Relaxed structures: I41/amd Sn(101) on P42/mnm Ti2N(110)

2 cells of Sn(101) on 2 of Ti2N(110), with [010] along [001]; the film is strained by +4.9% and +3.6% in the plane and −3.9% along its normal. The learned potential PET-MAD placed the film on the substrate, for up to three pairs of terminations. DFT then relaxed up to 6 Å on each side of the interface, with the rest of the substrate held and the rest of the film rigid, and the same atoms of each slab alone.

The interface (16 N, 20 Sn and 32 Ti atoms), relaxed in r2SCAN+rVV10:
68
Lattice="6.0471 0 0 0 6.9766 0 0 0 38.4" pbc="T T F"
N 3.022 6.972 6.745
N 6.045 6.972 6.745
N 1.51 3.483 6.947
N 4.534 3.483 6.947
Ti 1.511 1.412 6.963
Ti 4.535 1.412 6.963
Ti 1.512 5.556 6.964
Ti 4.536 5.556 6.964
Ti 0 3.485 8.214
Ti 3.024 3.485 8.214
Ti 0 6.972 8.905
Ti 3.023 6.972 8.905
Ti 1.512 2.065 10.319
Ti 4.535 2.065 10.319
N 3.023 3.486 10.296
N 6.046 3.486 10.296
Ti 1.511 4.904 10.321
Ti 4.535 4.904 10.321
N 1.512 6.972 10.327
N 4.535 6.972 10.327
Ti 0 0 11.715
Ti 3.024 0 11.715
Ti 0 3.488 12.365
Ti 3.024 3.488 12.365
N 0 0 13.784
N 3.024 0 13.784
Ti 1.512 1.419 13.784
Ti 4.535 1.419 13.784
N 1.512 3.488 13.784
N 4.535 3.488 13.784
Ti 1.512 5.558 13.784
Ti 4.535 5.558 13.784
Ti 3.024 3.49 15.202
Ti 6.046 3.49 15.202
Ti 3.027 0.005 15.854
Ti 6.044 0.005 15.854
Ti 1.512 2.074 17.235
Ti 4.535 2.07 17.248
N 3.025 3.494 17.237
N 6.046 3.494 17.237
Ti 1.512 4.919 17.234
Ti 4.536 4.915 17.239
N 1.512 0.009 17.283
N 4.536 0.003 17.287
Ti 0.002 0.006 18.663
Ti 3.022 0.006 18.663
Ti 0.023 3.506 19.244
Ti 3.001 3.505 19.244
Sn 4.536 1.584 20.597
Sn 1.512 1.574 20.733
Sn 4.535 5.409 20.67
Sn 1.512 5.455 20.68
Sn 4.538 1.444 23.622
Sn 1.513 4.953 23.599
Sn 1.514 1.985 23.697
Sn 4.537 5.459 23.714
Sn 4.537 3.345 26.061
Sn 1.513 6.834 26.061
Sn 4.535 0.25 26.615
Sn 1.512 3.739 26.615
Sn 1.512 1.586 28.832
Sn 4.536 5.074 28.832
Sn 4.537 1.918 29.25
Sn 1.513 5.407 29.25
Sn 1.52 3.218 31.434
Sn 4.544 6.706 31.434
Sn 1.518 0.239 31.723
Sn 4.541 3.728 31.723

The slab of P42/mnm Ti2N(110) alone (16 N and 32 Ti atoms), relaxed in r2SCAN+rVV10:
48
Lattice="6.0471 0 0 0 6.9766 0 0 0 25.6" pbc="T T F"
N 3.022 6.972 6.587
N 6.045 6.972 6.587
Ti 1.511 1.412 6.805
Ti 4.535 1.412 6.805
N 1.51 3.483 6.789
N 4.534 3.483 6.789
Ti 1.512 5.556 6.805
Ti 4.536 5.556 6.805
Ti 0 3.485 8.056
Ti 3.024 3.485 8.056
Ti 0 6.972 8.746
Ti 3.023 6.972 8.746
N 3.023 3.486 10.138
N 6.046 3.486 10.138
Ti 1.512 2.065 10.16
Ti 4.535 2.065 10.16
Ti 1.511 4.904 10.163
Ti 4.535 4.904 10.163
N 1.512 6.972 10.169
N 4.535 6.972 10.169
Ti 0 0 11.557
Ti 3.024 0 11.557
Ti 0 3.488 12.207
Ti 3.024 3.488 12.207
N 0 0 13.626
N 3.024 0 13.626
Ti 1.512 1.419 13.626
Ti 4.535 1.419 13.626
N 1.512 3.488 13.626
N 4.535 3.488 13.626
Ti 1.512 5.558 13.626
Ti 4.535 5.558 13.626
Ti 0 3.487 15.038
Ti 3.024 3.487 15.038
Ti 0 0.003 15.703
Ti 3.024 0.003 15.703
Ti 1.511 2.063 17.111
Ti 4.536 2.063 17.11
N 0 3.491 17.053
N 3.023 3.49 17.053
Ti 1.513 4.917 17.096
Ti 4.535 4.916 17.095
N 1.512 0 17.188
N 4.536 0 17.188
Ti 0.001 6.974 18.493
Ti 3.024 6.972 18.493
Ti 3.027 3.507 18.999
Ti 6.043 3.523 18.999

The strained slab of I41/amd Sn(101) alone (20 Sn atoms), relaxed in r2SCAN+rVV10:
20
Lattice="6.0471 0 0 0 6.9766 0 0 0 24" pbc="T T F"
Sn 1.527 3.427 6.518
Sn 4.55 6.915 6.518
Sn 1.526 0.423 6.705
Sn 4.55 3.911 6.705
Sn 4.548 1.816 9.029
Sn 1.524 5.305 9.029
Sn 1.525 2.119 9.397
Sn 4.548 5.607 9.397
Sn 4.549 3.459 11.711
Sn 1.525 6.947 11.711
Sn 4.548 0.363 12.264
Sn 1.524 3.852 12.264
Sn 1.524 1.699 14.482
Sn 4.548 5.187 14.482
Sn 4.549 2.031 14.899
Sn 1.525 5.52 14.899
Sn 1.532 3.331 17.083
Sn 4.556 6.819 17.083
Sn 1.53 0.352 17.372
Sn 4.553 3.841 17.372

The interface (16 N, 20 Sn and 32 Ti atoms), relaxed in r2SCAN+rVV10:
68
Lattice="6.0471 0 0 0 6.9766 0 0 0 40.32" pbc="T T F"
Ti 0 6.96 7.441
Ti 3.024 6.96 7.441
N 0 3.478 8.716
N 3.023 3.478 8.716
N 1.512 6.969 8.731
N 4.535 6.969 8.731
Ti 1.512 2.092 8.81
Ti 4.535 2.092 8.81
Ti 1.513 4.868 8.813
Ti 4.536 4.868 8.813
Ti 0 6.971 10.172
Ti 3.024 6.971 10.172
Ti 0 3.485 10.843
Ti 3.023 3.485 10.843
Ti 1.512 1.411 12.241
Ti 4.535 1.411 12.241
N 1.512 3.483 12.25
N 4.536 3.483 12.25
Ti 1.512 5.558 12.241
Ti 4.536 5.558 12.241
N 0 6.974 12.237
N 3.024 6.974 12.237
Ti 0 3.488 13.648
Ti 3.024 3.488 13.648
Ti 0 0 14.298
Ti 3.024 0 14.298
Ti 1.512 2.067 15.724
Ti 4.535 2.066 15.72
N 0 3.478 15.733
N 3.024 3.478 15.733
Ti 1.512 4.887 15.727
Ti 4.535 4.889 15.724
N 1.512 6.965 15.706
N 4.535 6.966 15.705
Ti 0 6.96 17.104
Ti 3.024 6.96 17.104
Ti 0.001 3.463 17.819
Ti 3.022 3.463 17.819
Ti 1.512 5.57 19.147
Ti 1.512 1.338 19.152
Ti 4.535 1.343 19.157
N 1.512 3.453 19.239
N 4.535 3.455 19.242
Ti 4.535 5.572 19.172
N 0.001 6.941 19.204
N 3.022 6.941 19.203
Ti 0.004 3.436 20.649
Ti 3.019 3.436 20.649
Sn 4.534 1.441 22.206
Sn 1.511 1.463 22.176
Sn 1.51 5.449 22.19
Sn 4.534 5.447 22.202
Sn 4.524 4.289 25.007
Sn 1.503 0.748 25.081
Sn 1.501 4.749 25.25
Sn 4.527 1.284 25.261
Sn 1.505 2.523 27.577
Sn 4.528 6.011 27.577
Sn 4.527 2.916 28.131
Sn 1.504 6.404 28.131
Sn 4.527 0.763 30.348
Sn 1.504 4.251 30.348
Sn 1.505 1.095 30.765
Sn 4.529 4.584 30.765
Sn 4.535 2.395 32.949
Sn 1.512 5.883 32.949
Sn 1.51 2.905 33.238
Sn 4.533 6.393 33.238

The slab of P42/mnm Ti2N(110) alone (16 N and 32 Ti atoms), relaxed in r2SCAN+rVV10:
48
Lattice="6.0471 0 0 0 6.9766 0 0 0 26.88" pbc="T T F"
Ti 0 6.96 6.909
Ti 3.024 6.96 6.909
N 0 3.478 8.184
N 3.023 3.478 8.184
N 1.512 6.969 8.199
N 4.535 6.969 8.199
Ti 1.512 2.092 8.277
Ti 4.535 2.092 8.277
Ti 1.513 4.868 8.28
Ti 4.536 4.868 8.28
Ti 0 6.971 9.639
Ti 3.024 6.971 9.639
Ti 0 3.485 10.31
Ti 3.023 3.485 10.31
Ti 1.512 1.411 11.708
Ti 4.535 1.411 11.708
N 1.512 3.483 11.717
N 4.536 3.483 11.717
Ti 1.512 5.558 11.709
Ti 4.536 5.558 11.709
N 0 6.974 11.704
N 3.024 6.974 11.704
Ti 0 3.488 13.116
Ti 3.024 3.488 13.116
Ti 0 0 13.766
Ti 3.024 0 13.766
N 1.512 0 15.183
N 4.535 0 15.183
Ti 1.512 2.07 15.177
Ti 4.535 2.07 15.177
N 0 3.488 15.185
N 3.024 3.488 15.186
Ti 1.512 4.906 15.178
Ti 4.535 4.906 15.178
Ti 0 0.001 16.582
Ti 3.024 0.001 16.582
Ti 0 3.486 17.246
Ti 3.024 3.486 17.246
Ti 1.512 1.377 18.66
Ti 4.536 1.377 18.661
N 1.512 3.486 18.655
N 4.536 3.486 18.655
Ti 1.512 5.596 18.658
Ti 4.536 5.596 18.658
N 0 6.975 18.716
N 3.024 6.975 18.716
Ti 0 3.487 19.94
Ti 3.024 3.487 19.94
